Relaxed structures: KTa0.5Sb0.5O3/SrTiO3 on Sr0.5Pb0.5TiO3(001)

Each layer is strained to the substrate's lattice, and an alloy is one ordered cell. In a superlattice, the layers' middles were held while the interfaces relaxed.

A superlattice of the two layers (K11O72Sb5Sr13Ta6Ti13), relaxed in r2SCAN:
120
Lattice="5.544 0 0 0 5.544 0 0.0005 0 47.2846" pbc="T T T"
Ta 5.542 0 0.045
Ti 2.778 2.772 0.07
O 0.017 0 2.013
K 2.774 0 1.977
K 0 2.772 1.977
O 2.758 2.772 1.996
Sb 0.001 0 4.01
O 1.385 1.384 3.998
O 4.161 1.384 3.987
Ta 2.771 2.772 3.987
O 1.385 4.16 3.998
O 4.161 4.16 3.987
K 2.773 0 5.993
O 5.542 0 5.997
K 0 2.772 5.993
O 2.775 2.772 5.996
Ta 0 0 7.989
O 1.388 1.388 7.989
O 4.156 1.388 7.989
Sb 2.772 2.772 7.989
O 1.388 4.156 7.989
O 4.157 4.156 7.989
O 0 0 9.985
K 2.772 0 9.986
K 0 2.772 9.986
O 2.772 2.772 9.988
Sb 0 0 11.984
O 1.385 1.384 11.984
O 4.16 1.384 11.983
Ta 2.772 2.772 11.984
O 1.385 4.16 11.984
O 4.16 4.16 11.983
O 0 0 13.982
K 2.772 0 13.981
K 0 2.772 13.981
O 2.772 2.772 13.979
Ta 0.001 0 15.97
O 1.386 1.387 15.972
O 4.158 1.387 15.976
Sb 2.772 2.772 15.977
O 1.386 4.157 15.972
O 4.158 4.157 15.976
O 0.008 0 17.977
K 2.772 0 17.961
K 0 2.772 17.974
O 2.764 2.772 17.963
Sb 0 0 19.966
O 1.404 1.364 20.001
O 4.142 1.366 19.976
Ta 2.775 2.772 19.981
O 1.404 4.179 20.001
O 4.142 4.178 19.976
O 5.512 0 21.932
O 2.794 2.772 21.925
K 0.002 2.772 22.043
Sr 2.78 0 22.101
Ti 0.013 0.001 23.936
O 1.415 1.362 23.926
O 1.413 4.181 23.926
O 4.14 1.369 23.991
Ti 2.772 2.773 23.954
O 4.138 4.178 23.991
Sr 0.001 2.773 25.845
O 0.071 0.001 25.867
Sr 2.773 0 25.874
O 2.701 2.772 25.876
Ti 5.54 0.001 27.818
O 4.159 1.386 27.754
Ti 2.778 2.772 27.822
O 4.163 4.156 27.754
O 1.386 1.388 27.886
O 1.39 4.161 27.885
Sr 2.771 0.001 29.759
O 5.432 0 29.763
Sr 0.003 2.773 29.755
O 2.886 2.772 29.764
O 1.386 1.387 31.617
O 1.387 4.159 31.617
Ti 0 0 31.706
Ti 2.772 2.772 31.706
O 4.158 1.385 31.796
O 4.159 4.157 31.796
O 0.128 0 33.654
Sr 2.774 0 33.654
O 2.645 2.772 33.654
Sr 5.543 2.772 33.654
O 4.158 1.385 35.511
O 4.159 4.157 35.511
Ti 0 0 35.601
Ti 2.772 2.772 35.601
O 1.386 1.387 35.691
O 1.387 4.159 35.691
Sr 2.771 0 37.548
O 5.417 0 37.548
Sr 0.002 2.772 37.548
O 2.9 2.772 37.548
O 1.385 1.384 39.412
O 1.385 4.16 39.412
Ti 5.542 0 39.475
Ti 2.776 2.772 39.506
O 4.162 1.384 39.573
O 4.161 4.16 39.573
O 0.102 0 41.438
Sr 2.774 0 41.434
Sr 0.003 2.772 41.433
O 2.674 2.772 41.433
Ti 0.007 0 43.346
O 4.163 1.383 43.324
O 4.163 4.161 43.324
O 1.385 1.383 43.437
Ti 2.77 2.772 43.418
O 1.386 4.161 43.437
Sr 2.776 0 45.306
O 5.485 0 45.334
O 2.835 2.772 45.321
Sr 5.542 2.772 45.306
O 1.394 1.393 47.19
O 4.151 1.394 47.244
O 4.151 4.15 47.244
O 1.394 4.151 47.19
